Relaxed surfaces of ScHf4N5 (R-3m)

Miller indices refer to the conventional cell with roughly a = 3.2 Å, c = 39.2 Å. A slab's termination, or an adsorbate's site, needn't be the most stable one. Unless it was free, the lattice is the bulk crystal's, which may come from another functional.

A (1 0 -1 10) slab (16 Hf, 20 N and 4 Sc atoms), relaxed in RPBE:
40
Lattice="3.2307 0 0 0 16.1437 0 0 0 21.8719" pbc="T T F"
N 0 3.164 7.516
N 0 6.498 7.487
N 0 9.677 7.452
N 0 12.904 7.452
N 0 16.122 7.462
Hf 1.615 1.614 7.627
Sc 1.615 4.864 7.601
Hf 1.615 8.048 7.636
Hf 1.615 11.275 7.636
Hf 1.615 14.506 7.631
N 1.615 1.616 9.71
N 1.615 4.838 9.739
N 1.615 8.064 9.737
N 1.615 11.27 9.743
N 1.615 14.515 9.725
Sc 0 6.432 9.846
Hf 0 3.26 9.852
Hf 0 9.665 9.85
Hf 0 12.888 9.856
Hf 0 16.13 9.867
Hf 1.615 1.619 12.016
Hf 1.615 4.842 12.021
Sc 1.615 8.076 12.026
Hf 1.615 11.248 12.02
Hf 1.615 14.521 12.005
N 0 3.237 12.129
N 0 6.444 12.135
N 0 9.669 12.133
N 0 16.136 12.147
N 0 12.891 12.162
Hf 0 0.001 14.241
Hf 0 3.233 14.236
Hf 0 6.459 14.236
Hf 0 12.894 14.245
Sc 0 9.643 14.271
N 1.615 1.604 14.419
N 1.615 4.83 14.42
N 1.615 8.01 14.385
N 1.615 11.343 14.355
N 1.615 14.529 14.41

A (1 0 -1 10) slab with H added as an adsorbate (1 H, 32 Hf, 40 N and 8 Sc atoms), relaxed in RPBE with the first 40 atoms held:
81
Lattice="6.4615 0 0 0 16.1437 0 0 0 21.8719" pbc="T T F"
N 0 6.498 6.237
N 3.231 6.498 6.237
N 0 9.677 6.202
N 3.231 9.677 6.202
N 0 12.904 6.202
N 3.231 12.904 6.202
N 0 16.122 6.212
N 3.231 16.122 6.212
N 0 3.164 6.266
N 3.231 3.164 6.266
Hf 1.615 1.614 6.377
Hf 4.846 1.614 6.377
Sc 1.615 4.864 6.351
Sc 4.846 4.864 6.351
Hf 1.615 8.048 6.386
Hf 4.846 8.048 6.386
Hf 1.615 11.275 6.386
Hf 4.846 11.275 6.386
Hf 1.615 14.506 6.381
Hf 4.846 14.506 6.381
N 1.615 1.616 8.46
N 4.846 1.616 8.46
N 1.615 4.838 8.489
N 4.846 4.838 8.489
N 1.615 8.064 8.487
N 4.846 8.064 8.487
N 1.615 11.27 8.493
N 4.846 11.27 8.493
N 1.615 14.515 8.475
N 4.846 14.515 8.475
Hf 0 3.26 8.602
Hf 3.231 3.26 8.602
Sc 0 6.432 8.596
Sc 3.231 6.432 8.596
Hf 0 9.665 8.6
Hf 3.231 9.665 8.6
Hf 0 12.888 8.606
Hf 3.231 12.888 8.606
Hf 0 16.13 8.617
Hf 3.231 16.13 8.617
Hf 1.617 1.61 10.756
Hf 4.845 1.61 10.756
Hf 1.617 4.843 10.768
Hf 4.845 4.843 10.768
Sc 1.616 8.078 10.773
Sc 4.846 8.078 10.773
Hf 1.597 11.27 10.781
Hf 4.864 11.27 10.781
Hf 1.597 14.493 10.758
Hf 4.865 14.493 10.758
N 0 3.233 10.875
N 3.231 3.234 10.873
N 0 6.442 10.885
N 3.231 6.444 10.885
N 0 9.678 10.889
N 3.231 9.682 10.883
N 0 12.895 10.921
N 3.231 12.892 10.928
N 0 16.126 10.908
N 3.231 16.118 10.904
Hf 3.231 0.002 12.982
Hf 0 3.225 12.979
Hf 3.231 3.226 12.977
Hf 0 6.461 12.985
Hf 3.231 6.461 12.985
Sc 0 9.645 13.029
Sc 3.231 9.649 13.016
Hf 3.231 12.889 13.012
Hf 0 16.139 12.996
N 1.615 8.005 13.13
N 4.846 8.005 13.13
N 1.624 11.333 13.083
N 4.837 11.333 13.084
N 1.624 14.532 13.112
N 4.838 14.531 13.112
N 1.614 1.603 13.171
N 4.847 1.603 13.171
N 1.615 4.829 13.168
N 4.847 4.829 13.168
Hf 0 12.878 13.255
H 0.001 12.946 15.18

A (1 0 -1 10) slab with H added as an adsorbate (1 H, 32 Hf, 40 N and 8 Sc atoms), relaxed in RPBE with the first 40 atoms held:
81
Lattice="6.4615 0 0 0 16.1437 0 0 0 21.8719" pbc="T T F"
N 0 6.498 6.237
N 3.231 6.498 6.237
N 0 9.677 6.202
N 3.231 9.677 6.202
N 0 12.904 6.202
N 3.231 12.904 6.202
N 0 16.122 6.212
N 3.231 16.122 6.212
N 0 3.164 6.266
N 3.231 3.164 6.266
Hf 1.615 1.614 6.377
Hf 4.846 1.614 6.377
Sc 1.615 4.864 6.351
Sc 4.846 4.864 6.351
Hf 1.615 8.048 6.386
Hf 4.846 8.048 6.386
Hf 1.615 11.275 6.386
Hf 4.846 11.275 6.386
Hf 1.615 14.506 6.381
Hf 4.846 14.506 6.381
N 1.615 1.616 8.46
N 4.846 1.616 8.46
N 1.615 4.838 8.489
N 4.846 4.838 8.489
N 1.615 8.064 8.487
N 4.846 8.064 8.487
N 1.615 11.27 8.493
N 4.846 11.27 8.493
N 1.615 14.515 8.475
N 4.846 14.515 8.475
Hf 0 3.26 8.602
Hf 3.231 3.26 8.602
Sc 0 6.432 8.596
Sc 3.231 6.432 8.596
Hf 0 9.665 8.6
Hf 3.231 9.665 8.6
Hf 0 12.888 8.606
Hf 3.231 12.888 8.606
Hf 0 16.13 8.617
Hf 3.231 16.13 8.617
Hf 1.615 1.617 10.749
Hf 4.846 1.616 10.756
Hf 1.615 4.844 10.766
Hf 4.846 4.842 10.766
Sc 1.615 8.075 10.768
Sc 4.846 8.07 10.767
Hf 1.615 11.279 10.789
Hf 4.846 11.253 10.784
Hf 1.615 14.484 10.772
Hf 4.846 14.504 10.756
N 0 3.236 10.871
N 3.231 3.236 10.871
N 0 6.441 10.882
N 3.231 6.441 10.882
N 0.006 9.675 10.876
N 3.225 9.675 10.876
N 0.006 16.127 10.899
N 3.225 16.127 10.899
N 0.001 12.895 10.987
N 3.23 12.895 10.987
Hf 0.002 0.008 12.982
Hf 3.229 0.008 12.982
Hf 3.232 3.23 12.974
Hf 6.46 3.23 12.974
Hf 0.001 6.456 12.982
Hf 3.23 6.456 12.982
Sc 3.234 9.637 13.013
Sc 6.458 9.637 13.013
N 4.846 11.23 12.983
N 4.846 14.62 12.994
N 1.615 7.992 13.126
N 4.846 7.994 13.128
N 1.615 11.345 13.148
N 1.615 1.617 13.164
N 4.846 1.609 13.171
N 1.615 4.828 13.167
N 4.846 4.829 13.167
Hf 3.292 12.876 13.156
Hf 6.401 12.876 13.156
N 1.615 14.528 13.188
H 4.846 12.928 14.74

A (1 0 -1 10) slab with OH added as an adsorbate (1 H, 32 Hf, 40 N, 1 O and 8 Sc atoms), relaxed in RPBE with the first 40 atoms held:
82
Lattice="6.4615 0 0 0 16.1437 0 0 0 21.8719" pbc="T T F"
N 0 6.498 6.237
N 3.231 6.498 6.237
N 0 9.677 6.202
N 3.231 9.677 6.202
N 0 12.904 6.202
N 3.231 12.904 6.202
N 0 16.122 6.212
N 3.231 16.122 6.212
N 0 3.164 6.266
N 3.231 3.164 6.266
Hf 1.615 1.614 6.377
Hf 4.846 1.614 6.377
Sc 1.615 4.864 6.351
Sc 4.846 4.864 6.351
Hf 1.615 8.048 6.386
Hf 4.846 8.048 6.386
Hf 1.615 11.275 6.386
Hf 4.846 11.275 6.386
Hf 1.615 14.506 6.381
Hf 4.846 14.506 6.381
N 1.615 1.616 8.46
N 4.846 1.616 8.46
N 1.615 4.838 8.489
N 4.846 4.838 8.489
N 1.615 8.064 8.487
N 4.846 8.064 8.487
N 1.615 11.27 8.493
N 4.846 11.27 8.493
N 1.615 14.515 8.475
N 4.846 14.515 8.475
Hf 0 3.26 8.602
Hf 3.231 3.26 8.602
Sc 0 6.432 8.596
Sc 3.231 6.432 8.596
Hf 0 9.665 8.6
Hf 3.231 9.665 8.6
Hf 0 12.888 8.606
Hf 3.231 12.888 8.606
Hf 0 16.13 8.617
Hf 3.231 16.13 8.617
Hf 1.618 1.61 10.755
Hf 4.843 1.61 10.756
Hf 1.617 4.843 10.767
Hf 4.844 4.843 10.767
Sc 1.617 8.077 10.77
Sc 4.846 8.077 10.771
Hf 1.597 11.269 10.78
Hf 4.867 11.271 10.782
Hf 1.593 14.492 10.754
Hf 4.867 14.493 10.754
N 0 3.232 10.874
N 3.23 3.234 10.872
N 0 6.441 10.884
N 3.231 6.444 10.884
N 0.001 9.676 10.886
N 3.232 9.683 10.881
N 3.232 12.892 10.917
N 0 16.126 10.904
N 3.23 16.116 10.907
N 6.461 12.897 10.951
Hf 3.23 0 12.983
Hf 0 3.225 12.977
Hf 3.23 3.226 12.976
Hf 0 6.459 12.983
Hf 3.231 6.46 12.984
Sc 0.003 9.641 13.02
Sc 3.231 9.65 13.012
Hf 3.23 12.889 12.994
Hf 6.46 16.141 12.989
N 1.615 8.004 13.131
N 4.847 8.004 13.131
N 1.633 11.327 13.071
N 4.834 11.331 13.087
N 1.625 14.532 13.114
N 4.834 14.536 13.106
N 1.613 1.603 13.171
N 4.847 1.603 13.172
N 1.615 4.828 13.169
N 4.847 4.828 13.169
Hf 0.002 12.877 13.337
O 0.032 12.92 15.343
H 5.908 12.596 16.036

A (1 0 -1 10) slab with OH added as an adsorbate (1 H, 32 Hf, 40 N, 1 O and 8 Sc atoms), relaxed in RPBE with the first 40 atoms held:
82
Lattice="6.4615 0 0 0 16.1437 0 0 0 21.8719" pbc="T T F"
N 0 6.498 6.237
N 3.231 6.498 6.237
N 0 9.677 6.202
N 3.231 9.677 6.202
N 0 12.904 6.202
N 3.231 12.904 6.202
N 0 16.122 6.212
N 3.231 16.122 6.212
N 0 3.164 6.266
N 3.231 3.164 6.266
Hf 1.615 1.614 6.377
Hf 4.846 1.614 6.377
Sc 1.615 4.864 6.351
Sc 4.846 4.864 6.351
Hf 1.615 8.048 6.386
Hf 4.846 8.048 6.386
Hf 1.615 11.275 6.386
Hf 4.846 11.275 6.386
Hf 1.615 14.506 6.381
Hf 4.846 14.506 6.381
N 1.615 1.616 8.46
N 4.846 1.616 8.46
N 1.615 4.838 8.489
N 4.846 4.838 8.489
N 1.615 8.064 8.487
N 4.846 8.064 8.487
N 1.615 11.27 8.493
N 4.846 11.27 8.493
N 1.615 14.515 8.475
N 4.846 14.515 8.475
Hf 0 3.26 8.602
Hf 3.231 3.26 8.602
Sc 0 6.432 8.596
Sc 3.231 6.432 8.596
Hf 0 9.665 8.6
Hf 3.231 9.665 8.6
Hf 0 12.888 8.606
Hf 3.231 12.888 8.606
Hf 0 16.13 8.617
Hf 3.231 16.13 8.617
Hf 1.628 14.516 10.742
Hf 4.832 14.516 10.737
Hf 1.634 1.596 10.765
Hf 4.827 1.597 10.764
Hf 1.615 4.836 10.771
Hf 4.846 4.836 10.771
Sc 1.615 8.076 10.776
Sc 4.846 8.076 10.776
Hf 1.633 11.266 10.772
Hf 4.83 11.264 10.771
N 0 3.216 10.874
N 3.23 3.231 10.887
N 0 6.44 10.886
N 3.231 6.439 10.889
N 0 9.686 10.887
N 3.231 9.676 10.891
N 0 12.891 10.903
N 0 16.133 10.891
N 3.23 12.901 10.978
N 3.23 16.122 10.972
Hf 6.459 0 12.967
Hf 0 3.223 12.979
Hf 3.23 3.209 12.992
Hf 3.231 6.457 12.988
Hf 6.461 6.456 12.985
Sc 0 9.648 13.021
Sc 3.23 9.659 13.029
Hf 6.46 12.891 12.974
N 1.518 14.526 12.994
N 4.93 14.524 12.978
N 1.613 8.008 13.134
N 4.847 8.009 13.134
N 1.627 11.359 13.131
N 4.836 11.357 13.126
N 1.622 1.584 13.191
N 4.838 1.585 13.186
N 1.613 4.822 13.172
N 4.847 4.822 13.171
Hf 3.24 12.952 13.156
Hf 3.238 16.063 13.153
O 3.305 14.498 14.939
H 2.469 14.499 15.437

A (10-17) slab (40 Hf, 50 N and 10 Sc atoms), relaxed in r2SCAN:
100
Lattice="6.3927 0 0 -1.5982 14.5504 0 0 0 27.4022" pbc="T T F"
Sc -0.001 0.373 7.547
N 1.486 1.806 7.803
N 4.906 1.806 7.801
Hf 3.195 3.102 8.083
Hf -0.001 3.296 8.168
N 1.626 4.8 8.233
N 4.767 4.799 8.24
Hf 3.191 6.32 8.639
Hf 0.004 6.363 8.661
N 1.602 7.918 8.672
N 4.792 7.914 8.701
Hf 0.004 9.443 9.125
Hf 3.192 9.436 9.12
N 1.6 11.031 9.144
N 4.792 10.992 9.216
Hf 0.01 12.56 9.471
Hf 3.186 12.558 9.47
N 4.795 14.226 9.63
N 1.598 14.106 9.769
Sc 1.63 1.179 9.941
Sc 4.761 1.179 9.941
N 3.195 2.825 10.169
N -0.001 2.864 10.222
Hf 1.605 4.417 10.536
Hf 4.786 4.414 10.534
N -0.006 5.967 10.766
N 3.2 5.973 10.752
Hf 1.597 7.533 11.001
Hf 4.794 7.536 11.024
N -0.005 9.122 11.254
N 3.2 9.124 11.251
Hf 1.596 10.707 11.477
Hf 4.796 10.708 11.48
N -0.005 12.294 11.658
N 3.201 12.293 11.658
Hf 1.598 13.861 11.932
Hf 4.794 13.872 11.867
N 1.602 0.857 12.205
N 4.791 0.857 12.206
Sc -0.001 2.466 12.446
Sc 3.196 2.461 12.442
N 1.597 4.045 12.741
N 4.796 4.046 12.737
Hf 0.004 5.607 12.976
Hf 3.192 5.607 12.975
N 1.598 7.18 13.264
N 4.795 7.18 13.257
Hf 0.007 8.774 13.469
Hf 3.189 8.773 13.469
N 1.6 10.346 13.702
N 4.793 10.348 13.7
Hf -0.007 11.92 13.933
Hf 3.204 11.921 13.933
N 1.598 13.514 14.145
N 4.795 13.514 14.139
Hf 1.594 0.537 14.427
Hf 4.799 0.537 14.427
N 0.001 2.098 14.661
N 3.195 2.098 14.666
Sc 1.599 3.678 14.956
Sc 4.795 3.683 14.961
N -0.004 5.287 15.197
N 3.2 5.287 15.196
Hf 1.598 6.823 15.535
Hf 4.795 6.833 15.471
N 0.005 8.4 15.744
N 3.191 8.402 15.744
Hf 1.596 9.986 15.923
Hf 4.796 9.988 15.925
N 0.005 11.572 16.148
N 3.192 11.57 16.151
Hf 1.598 13.159 16.378
Hf 4.796 13.162 16.401
N 1.604 0.177 16.636
N 4.791 0.171 16.65
Hf -0.007 1.726 16.866
Hf 3.205 1.73 16.868
N 1.599 3.28 17.18
N 4.795 3.319 17.233
Sc -0.032 4.965 17.461
Sc 3.229 4.965 17.461
N 4.795 6.588 17.634
N 1.598 6.469 17.772
Hf -0.01 8.135 17.931
Hf 3.207 8.137 17.932
N 1.601 9.702 18.186
N 4.793 9.664 18.258
Hf -0.004 11.251 18.277
Hf 3.201 11.258 18.282
N 1.6 12.78 18.701
N 4.791 12.776 18.731
Hf -0.004 14.331 18.741
Hf 3.202 14.375 18.764
N -0.027 1.344 19.169
N 3.224 1.345 19.162
Hf 1.599 2.848 19.234
Hf 4.796 3.042 19.319
N 0.112 4.338 19.599
N 3.085 4.337 19.602
Sc 1.599 5.77 19.855

A (10-17) slab (20 Hf, 25 N and 5 Sc atoms), relaxed in r2SCAN with the first 18 atoms held:
50
Lattice="3.1963 0 0 -1.5982 14.5504 0 0 0 27.1578" pbc="T T F"
N 0 13.687 11.461
Hf 0 0.689 11.721
N 1.598 2.267 11.969
Hf 0 3.847 12.216
N 1.598 5.432 12.461
Hf 0 7.017 12.705
N 1.598 8.597 12.953
Hf 0 10.175 13.201
N 1.598 11.728 13.461
Sc 0 13.322 13.701
N 0 0.365 13.941
Hf 1.598 1.918 14.202
N 0 3.496 14.45
Hf 1.598 5.076 14.697
N 0 6.661 14.941
Hf 1.598 8.246 15.186
N 0 9.825 15.433
Hf 1.598 11.404 15.681
N 1.598 3.314 7.664
Hf 0 4.57 7.851
N 1.598 6.262 7.984
Hf 0 7.764 8.378
N 1.598 9.295 8.494
Sc 0 10.897 8.833
N 1.598 12.465 8.997
Hf 0 13.953 9.353
N 0 0.977 9.465
Hf 1.598 2.516 9.572
N 0 4.2 9.946
Hf 1.598 5.826 10.282
N 0 7.399 10.453
Hf 1.598 8.961 10.752
N 0 10.522 10.98
Sc 1.598 12.078 11.267
N 0 12.969 15.967
Sc 0 0.017 16.144
N 1.598 1.581 16.438
Hf 0 3.127 16.649
N 1.599 4.704 16.91
Hf 0 6.329 17.163
N 1.598 7.916 17.389
Hf 0 9.56 17.723
N 1.598 11.117 17.951
Hf 0 12.68 18.064
N 1.598 14.176 18.407
Sc 1.599 1.22 18.585
N 0 2.8 18.888
Hf 1.599 4.369 19.014
N 0 5.88 19.472
Hf 1.599 7.398 19.481

A (1 0 -1 16) slab (24 Hf, 30 N and 6 Sc atoms), relaxed in r2SCAN:
60
Lattice="3.1963 0 0 0 19.6964 0 0 0 27.0671" pbc="T T F"
N 0 7.386 7.657
Hf 1.598 6.148 7.95
N 0 4.487 8.243
Hf 1.598 3.039 8.769
N 0 1.487 8.945
Sc 0 11.314 8.97
N 1.598 9.853 9.303
Hf 1.598 0.012 9.504
Hf 0 8.318 9.507
N 0 18.147 9.687
N 1.598 6.699 10.008
Hf 1.598 16.647 10.177
N 0 15.154 10.405
Hf 0 5.127 10.5
Sc 1.598 13.59 10.689
N 1.598 3.588 10.822
N 0 11.926 11.073
Hf 0 2.049 11.242
Hf 1.598 10.39 11.454
N 1.598 0.503 11.602
N 0 8.802 11.819
Hf 0 18.681 11.969
Hf 1.598 7.246 12.222
N 1.598 17.113 12.228
Sc 0 15.543 12.64
N 0 5.721 12.671
N 1.598 13.98 12.887
Hf 1.598 4.14 13.01
Hf 0 12.459 13.246
N 0 2.581 13.432
N 1.598 10.891 13.635
Hf 1.598 1.013 13.821
Hf 0 9.332 14.057
N 0 19.188 14.18
N 1.598 7.751 14.396
Sc 1.598 17.626 14.427
Hf 0 6.226 14.845
N 0 16.055 14.839
Hf 1.598 14.488 15.098
N 1.598 4.67 15.248
N 0 12.969 15.465
Hf 0 3.082 15.613
Hf 1.598 11.423 15.825
N 1.598 1.546 15.994
N 0 9.884 16.245
Sc 0 19.578 16.378
Hf 1.598 8.345 16.567
N 1.598 18.014 16.662
Hf 0 16.521 16.89
N 0 6.773 17.059
N 1.598 15.022 17.38
Hf 1.598 5.154 17.56
Hf 0 13.46 17.563
N 0 3.62 17.764
Sc 1.598 2.158 18.097
N 1.598 11.985 18.122
Hf 0 10.433 18.299
N 1.598 8.985 18.824
Hf 0 7.324 19.117
N 1.598 6.086 19.41

A (1 0 -1 16) slab (24 Hf, 30 N and 6 Sc atoms), relaxed in r2SCAN:
60
Lattice="3.1963 0 0 0 19.6964 0 0 0 25.6424" pbc="T T F"
N 0 3.295 7.663
Hf 0 13.324 7.676
Hf 1.598 2.038 7.928
N 1.598 11.91 7.921
N 0 0.399 8.195
Sc 0 10.33 8.394
N 1.598 8.786 8.664
Hf 1.598 18.623 8.703
N 0 17.082 8.918
Hf 0 7.33 9.123
N 1.598 5.755 9.328
Hf 1.598 15.573 9.25
Hf 0 4.231 9.49
N 0 13.966 9.681
N 1.598 2.583 10
Sc 1.598 12.431 10.147
Hf 0 0.973 10.443
N 0 10.854 10.506
N 1.598 19.116 10.781
Hf 1.598 9.346 10.894
N 0 7.759 11.177
Hf 0 17.563 11.178
N 1.598 16.039 11.486
Hf 1.598 6.193 11.611
N 0 4.624 11.771
Sc 0 14.505 11.874
Hf 1.598 3.12 12.253
N 1.598 12.951 12.306
N 0 1.536 12.574
Hf 0 11.411 12.679
Hf 1.598 19.655 12.963
N 1.598 9.833 13.068
N 0 18.114 13.336
Hf 0 8.249 13.39
Sc 1.598 16.56 13.769
N 1.598 6.745 13.872
Hf 0 5.176 14.031
N 0 15.026 14.156
N 1.598 3.61 14.465
Hf 1.598 13.502 14.465
Hf 0 2.023 14.749
N 0 11.95 14.861
N 1.598 0.515 15.136
Hf 1.598 10.396 15.2
Sc 0 18.634 15.495
N 0 8.786 15.642
N 1.598 17.099 15.962
Hf 1.598 7.138 16.152
N 0 5.614 16.315
Hf 0 15.493 16.392
Hf 1.598 4.038 16.519
N 1.598 13.983 16.725
Hf 0 12.443 16.939
N 0 2.583 16.979
Sc 1.598 1.039 17.248
N 1.598 10.97 17.447
Hf 0 9.331 17.715
N 0 19.155 17.721
N 1.598 8.074 17.98
Hf 1.598 17.741 17.967

A (1 0 -1 19) slab (28 Hf, 35 N and 7 Sc atoms), relaxed in r2SCAN with the first 36 atoms held:
70
Lattice="3.1963 0 0 -1.5982 21.8482 0 0 0 29.3574" pbc="T T F"
Hf 0 1.411 11.787
N 0 8.193 11.946
Hf 0 14.954 12.132
N 0 21.741 12.283
Sc 1.598 6.664 12.456
N 1.598 13.434 12.629
Hf 1.598 20.222 12.78
N 0 5.134 12.966
Hf 0 11.916 13.125
N 0 18.698 13.282
Hf 1.598 3.633 13.439
N 1.598 10.414 13.598
Hf 1.598 17.175 13.784
N 0 2.114 13.935
Sc 0 8.885 14.108
N 0 15.655 14.281
Hf 1.598 0.595 14.431
N 1.598 7.356 14.617
Hf 1.598 14.137 14.776
N 1.598 20.919 14.934
Hf 0 5.854 15.091
N 0 12.635 15.25
Hf 0 19.396 15.436
N 1.598 4.335 15.587
Sc 1.598 11.106 15.76
N 1.598 17.877 15.933
Hf 0 2.816 16.083
N 0 9.577 16.269
Hf 0 16.358 16.428
N 1.598 1.292 16.586
Hf 1.598 8.075 16.743
N 1.598 14.856 16.902
Hf 1.598 21.617 17.088
N 0 6.556 17.238
Sc 0 13.327 17.411
N 0 20.098 17.584
Sc 1.598 21.612 7.601
N 0 20.173 8.014
Hf 1.598 18.75 8.648
N 0 17.19 8.951
Sc 1.598 2.103 9.174
N 0 0.655 9.648
Hf 1.598 15.752 9.6
N 0 14.185 9.905
Hf 0 21.032 10.139
Hf 1.598 12.74 10.598
N 1.598 19.467 10.647
Sc 0 4.376 10.846
N 0 11.166 10.924
Hf 0 17.959 11.191
N 1.598 2.899 11.308
Hf 1.598 9.702 11.579
N 1.598 16.444 11.615
Hf 1.598 5.069 17.729
N 1.598 11.787 17.934
N 0 3.559 18.231
Hf 0 10.277 18.287
N 0 17.182 18.29
Hf 1.598 18.427 18.322
Hf 1.598 2.059 18.659
N 1.598 8.838 18.945
N 0 0.563 19.25
Hf 0 7.273 19.271
N 1.598 5.843 19.955
Hf 0 20.684 20.009
N 1.598 19.466 20.08
Hf 0 4.3 20.237
N 1.598 2.889 20.833
Hf 0 1.245 21.282
N 1.598 0.071 21.683
